Relaxed structures: P63mc AlN(11-20) on Fddd RuAl2(101)

3 cells of AlN(11-20) on 2 of RuAl2(101), with [0001] along [10-1]; the film is strained by +0.1% and −1.2% in the plane and +0.5% along its normal. The learned potential PET-MAD placed the film on the substrate, for up to three pairs of terminations. DFT then relaxed up to 6 Å on each side of the interface, with the rest of the substrate held and the rest of the film rigid, and the same atoms of each slab alone.

The interface (160 Al, 72 N and 44 Ru atoms), relaxed in r2SCAN+rVV10:
276
Lattice="4.9759 0 0 0 15.9251 0 0 0 53.76" pbc="T T F"
Al 3.57 3.375 6.815
Al 1.078 6.576 6.815
Al 3.57 11.338 6.815
Al 1.078 14.538 6.815
Al 3.672 0.454 6.94
Al 1.185 1.532 6.946
Al 3.672 8.416 6.94
Al 1.185 9.495 6.946
Ru 1.101 4.008 7.147
Ru 1.101 11.97 7.147
Ru 3.585 5.936 7.15
Ru 3.585 13.899 7.15
Al 4.96 2.662 9
Al 2.472 7.287 8.998
Al 4.96 10.625 9
Al 2.472 15.25 8.998
Ru 0.026 0.015 9.088
Ru 2.513 1.968 9.094
Al 2.559 4.578 9.06
Al 0.072 5.37 9.059
Ru 0.026 7.978 9.088
Ru 2.513 9.931 9.094
Al 2.559 12.54 9.06
Al 0.072 13.333 9.059
Al 1.446 0.626 11.106
Al 3.934 1.363 11.107
Al 1.402 3.335 11.105
Ru 3.897 3.982 11.148
Ru 1.408 5.967 11.149
Al 3.888 6.616 11.105
Al 1.446 8.589 11.106
Al 3.934 9.326 11.107
Al 1.402 11.297 11.105
Ru 3.897 11.945 11.148
Ru 1.408 13.93 11.149
Al 3.888 14.579 11.105
Ru 2.791 0 13.188
Ru 0.303 1.991 13.188
Al 2.791 2.621 13.188
Al 0.303 4.611 13.188
Al 2.791 5.342 13.188
Al 0.303 7.332 13.188
Ru 2.791 7.963 13.188
Ru 0.303 9.953 13.188
Al 2.791 10.583 13.188
Al 0.303 12.574 13.188
Al 2.791 13.304 13.188
Al 0.303 15.295 13.188
Al 4.169 0.63 15.259
Al 1.681 1.36 15.259
Al 4.169 3.351 15.259
Ru 1.681 3.981 15.259
Ru 4.169 5.972 15.259
Al 1.681 6.602 15.259
Al 4.169 8.593 15.259
Al 1.681 9.323 15.259
Al 4.169 11.314 15.259
Ru 1.681 11.944 15.259
Ru 4.169 13.934 15.259
Al 1.681 14.565 15.259
Ru 0.572 0 17.331
Ru 3.06 1.991 17.331
Al 0.572 2.621 17.331
Al 3.06 4.611 17.331
Al 0.572 5.342 17.331
Al 3.06 7.332 17.331
Ru 0.572 7.963 17.331
Ru 3.06 9.953 17.331
Al 0.572 10.583 17.331
Al 3.06 12.574 17.331
Al 0.572 13.304 17.331
Al 3.06 15.295 17.331
Al 1.95 0.63 19.402
Al 4.438 1.36 19.402
Al 1.95 3.351 19.402
Ru 4.438 3.981 19.402
Ru 1.95 5.972 19.402
Al 4.438 6.602 19.402
Al 1.95 8.593 19.402
Al 4.438 9.323 19.402
Al 1.95 11.314 19.402
Ru 4.438 11.944 19.402
Ru 1.95 13.934 19.402
Al 4.438 14.565 19.402
Ru 3.329 0 21.473
Ru 0.841 1.991 21.473
Al 3.329 2.621 21.473
Al 0.841 4.611 21.473
Al 3.329 5.342 21.473
Al 0.841 7.332 21.473
Ru 3.329 7.963 21.473
Ru 0.841 9.953 21.473
Al 3.329 10.583 21.473
Al 0.841 12.574 21.473
Al 3.329 13.304 21.473
Al 0.841 15.295 21.473
Al 4.688 0.637 23.545
Ru 2.212 3.972 23.5
Ru 4.7 5.982 23.5
Al 2.2 9.317 23.546
Al 4.731 11.296 23.513
Ru 2.247 11.953 23.542
Ru 4.735 13.926 23.542
Al 2.244 14.583 23.513
Al 2.199 1.382 23.552
Al 4.723 3.35 23.608
Al 2.235 6.604 23.608
Al 4.687 8.572 23.552
Ru 3.606 1.912 25.603
Al 3.347 4.51 25.604
Al 0.859 5.445 25.604
Ru 1.117 8.043 25.603
Ru 3.626 10.004 25.585
Al 1.14 10.609 25.591
Al 3.759 12.615 25.587
Al 1.271 13.266 25.587
Al 3.628 15.272 25.592
Ru 1.139 15.876 25.585
Al 1.184 2.602 25.769
Al 3.672 7.354 25.768
Ru 4.859 3.97 27.443
Ru 2.371 5.987 27.443
Al 2.66 11.332 27.542
Al 0.172 14.55 27.542
Al 2.442 0.561 27.571
Al 4.931 9.396 27.571
Ru 0.163 11.92 27.682
Ru 2.651 13.961 27.681
Al 4.913 1.561 27.92
Al 2.426 8.396 27.919
Al 2.305 3.668 28.201
Al 4.793 6.29 28.201
N 4.954 1.452 29.852
Al 4.398 3.283 29.886
Al 1.911 6.676 29.886
N 2.467 8.507 29.851
N 4.901 12.07 29.948
N 2.413 13.814 29.948
Al 1.861 1.454 29.953
N 2.526 3.169 30.006
N 0.038 6.789 30.006
Al 4.349 8.505 29.953
Al 1.733 12.132 29.952
Al 4.221 13.753 29.952
Al 4.32 0.568 31.389
Al 1.833 9.392 31.389
N 2.411 11.164 31.411
Al 4.296 11.163 31.417
Al 1.807 14.721 31.417
N 4.899 14.721 31.411
N 2.437 0.549 31.458
N 0.001 4.1 31.462
Al 1.883 4.095 31.467
N 2.489 5.86 31.463
Al 4.371 5.865 31.467
N 4.926 9.41 31.457
Al 1.843 1.439 33.004
N 4.925 1.425 32.974
N 2.452 3.213 33.022
Al 4.343 3.206 32.998
N 4.94 6.747 33.021
Al 1.855 6.753 32.998
N 2.436 8.535 32.974
Al 4.331 8.52 33.004
Al 1.818 12.052 32.982
N 4.898 12.05 32.983
N 2.41 13.834 32.983
Al 4.306 13.833 32.982
Al 4.327 0.559 34.543
Al 1.839 9.401 34.543
N 2.425 11.184 34.544
Al 4.321 11.181 34.547
Al 1.833 14.704 34.547
N 4.912 14.701 34.544
N 2.431 0.559 34.556
Al 1.846 4.096 34.559
N 4.929 4.084 34.556
N 2.441 5.876 34.557
Al 4.334 5.864 34.559
N 4.919 9.4 34.556
Al 1.839 1.439 36.11
N 4.92 1.433 36.11
N 2.431 3.219 36.11
Al 4.326 3.213 36.11
Al 1.839 6.747 36.11
N 4.92 6.742 36.11
N 2.431 8.527 36.11
Al 4.326 8.521 36.11
N 4.92 12.05 36.11
Al 1.839 12.055 36.11
N 2.431 13.835 36.11
Al 4.326 13.83 36.11
N 2.431 0.564 37.668
Al 4.326 0.559 37.668
Al 1.839 4.093 37.668
N 4.92 4.087 37.668
N 2.431 5.873 37.668
Al 4.326 5.867 37.668
Al 1.839 9.401 37.668
N 4.92 9.396 37.668
N 2.431 11.181 37.668
Al 4.326 11.176 37.668
Al 1.839 14.709 37.668
N 4.92 14.704 37.668
Al 1.839 1.439 39.226
N 4.92 1.433 39.226
N 2.431 3.219 39.226
Al 4.326 3.213 39.226
Al 1.839 6.747 39.226
N 4.92 6.742 39.226
N 2.431 8.527 39.226
Al 4.326 8.521 39.226
N 4.92 12.05 39.226
Al 1.839 12.055 39.226
N 2.431 13.835 39.226
Al 4.326 13.83 39.226
N 2.431 0.564 40.785
Al 4.326 0.559 40.785
Al 1.839 4.093 40.784
N 4.92 4.087 40.784
N 2.431 5.873 40.785
Al 4.326 5.867 40.785
Al 1.839 9.401 40.784
N 4.92 9.396 40.784
N 2.431 11.181 40.785
Al 4.326 11.176 40.785
Al 1.839 14.709 40.784
N 4.92 14.704 40.784
Al 1.839 1.441 42.337
N 4.922 1.433 42.338
N 2.434 3.218 42.338
Al 4.327 3.211 42.337
Al 1.839 6.75 42.337
N 4.922 6.742 42.338
N 2.434 8.527 42.338
Al 4.327 8.52 42.337
N 4.922 12.05 42.338
Al 1.839 12.058 42.337
N 2.434 13.835 42.338
Al 4.327 13.828 42.337
N 2.428 0.573 43.898
Al 4.325 0.554 43.878
Al 1.839 4.098 43.878
N 4.918 4.079 43.898
N 2.428 5.882 43.898
Al 4.325 5.862 43.878
Al 1.839 9.406 43.878
N 4.918 9.387 43.898
N 2.428 11.19 43.898
Al 4.325 11.171 43.878
Al 1.839 14.714 43.878
N 4.918 14.696 43.898
N 4.93 1.433 45.456
Al 1.848 1.452 45.493
N 2.442 3.219 45.456
Al 4.335 3.201 45.494
N 4.93 6.741 45.456
Al 1.848 6.76 45.493
N 2.442 8.527 45.456
Al 4.335 8.51 45.494
N 4.93 12.05 45.456
Al 1.848 12.069 45.493
N 2.442 13.836 45.456
Al 4.335 13.818 45.494
Al 4.233 0.401 46.821
Al 1.746 4.25 46.821
Al 4.233 5.71 46.821
Al 1.746 9.558 46.821
Al 4.233 11.018 46.821
Al 1.746 14.866 46.821
N 2.471 0.567 46.99
N 4.96 4.084 46.99
N 2.471 5.876 46.99
N 4.96 9.393 46.99
N 2.471 11.184 46.99
N 4.96 14.701 46.99

The strained slab of P63mc AlN(11-20) alone (72 Al and 72 N atoms), relaxed in r2SCAN+rVV10:
144
Lattice="4.9759 0 0 0 15.9251 0 0 0 30.24" pbc="T T F"
N 4.944 1.43 6.558
N 2.456 3.225 6.558
N 4.944 6.739 6.558
N 2.456 8.534 6.558
N 4.944 12.047 6.558
N 2.456 13.842 6.558
Al 1.735 1.594 6.729
Al 4.222 3.061 6.729
Al 1.734 6.902 6.729
Al 4.222 8.37 6.729
Al 1.734 12.211 6.728
Al 4.222 13.678 6.729
Al 4.325 0.548 8.062
N 2.432 0.568 8.104
Al 1.837 4.107 8.062
N 4.92 4.087 8.104
N 2.432 5.877 8.104
Al 4.325 5.857 8.062
Al 1.837 9.415 8.062
N 4.919 9.396 8.104
N 2.431 11.185 8.104
Al 4.325 11.165 8.062
Al 1.838 14.724 8.062
N 4.92 14.704 8.104
Al 1.827 1.445 9.677
N 4.906 1.425 9.662
N 2.418 3.23 9.662
Al 4.315 3.21 9.677
N 4.905 6.734 9.662
Al 1.827 6.754 9.677
N 2.418 8.538 9.662
Al 4.315 8.519 9.677
N 4.906 12.042 9.662
Al 1.827 12.062 9.677
N 2.418 13.847 9.662
Al 4.315 13.827 9.677
N 2.421 0.567 11.227
Al 4.316 0.56 11.222
Al 1.828 4.095 11.222
N 4.909 4.088 11.226
N 2.421 5.876 11.226
Al 4.316 5.869 11.222
Al 1.828 9.403 11.222
N 4.909 9.397 11.226
N 2.421 11.184 11.227
Al 4.316 11.177 11.222
Al 1.828 14.712 11.222
N 4.909 14.705 11.227
Al 1.827 1.441 12.783
N 4.908 1.435 12.783
N 2.419 3.221 12.783
Al 4.314 3.215 12.783
Al 1.827 6.749 12.783
N 4.908 6.744 12.783
N 2.419 8.529 12.783
Al 4.314 8.524 12.783
Al 1.827 12.057 12.783
N 4.908 12.052 12.783
N 2.419 13.837 12.783
Al 4.314 13.832 12.783
N 2.419 0.566 14.341
Al 4.314 0.561 14.341
Al 1.827 4.095 14.341
N 4.908 4.089 14.341
N 2.419 5.875 14.341
Al 4.314 5.869 14.341
Al 1.827 9.403 14.341
N 4.908 9.398 14.341
N 2.419 11.183 14.341
Al 4.314 11.178 14.341
Al 1.827 14.711 14.341
N 4.908 14.706 14.341
Al 1.827 1.441 15.899
N 4.908 1.435 15.899
N 2.419 3.221 15.899
Al 4.314 3.215 15.899
Al 1.827 6.749 15.899
N 4.908 6.744 15.899
N 2.419 8.529 15.899
Al 4.314 8.524 15.899
Al 1.827 12.057 15.899
N 4.908 12.052 15.899
N 2.419 13.837 15.899
Al 4.314 13.832 15.899
N 2.419 0.566 17.458
Al 4.314 0.561 17.457
Al 1.827 4.095 17.457
N 4.908 4.089 17.457
N 2.419 5.875 17.458
Al 4.314 5.869 17.457
Al 1.827 9.403 17.457
N 4.908 9.398 17.457
N 2.419 11.183 17.458
Al 4.314 11.178 17.457
Al 1.827 14.711 17.457
N 4.908 14.706 17.457
Al 1.827 1.443 19.01
N 4.91 1.435 19.011
N 2.422 3.22 19.011
Al 4.315 3.213 19.01
N 4.91 6.744 19.011
Al 1.827 6.752 19.01
N 2.422 8.529 19.011
Al 4.315 8.522 19.01
Al 1.827 12.06 19.01
N 4.91 12.052 19.011
N 2.422 13.837 19.011
Al 4.315 13.83 19.01
N 2.416 0.575 20.571
Al 4.314 0.556 20.551
Al 1.827 4.1 20.551
N 4.906 4.081 20.571
N 2.416 5.884 20.571
Al 4.314 5.864 20.551
Al 1.827 9.408 20.551
N 4.906 9.389 20.571
N 2.416 11.192 20.571
Al 4.314 11.173 20.551
Al 1.827 14.716 20.551
N 4.906 14.698 20.571
N 4.918 1.435 22.129
N 2.43 3.221 22.128
N 4.918 6.743 22.129
N 2.43 8.529 22.128
N 4.918 12.052 22.129
N 2.43 13.838 22.128
Al 1.836 1.454 22.166
Al 4.323 3.203 22.167
Al 1.836 6.762 22.166
Al 4.323 8.512 22.167
Al 1.836 12.07 22.166
Al 4.323 13.82 22.167
Al 4.221 0.403 23.494
Al 1.734 4.252 23.494
Al 4.221 5.712 23.494
Al 1.734 9.56 23.494
Al 4.221 11.02 23.494
Al 1.734 14.868 23.494
N 2.459 0.569 23.663
N 4.948 4.086 23.663
N 2.459 5.878 23.663
N 4.948 9.394 23.663
N 2.459 11.186 23.663
N 4.948 14.703 23.663
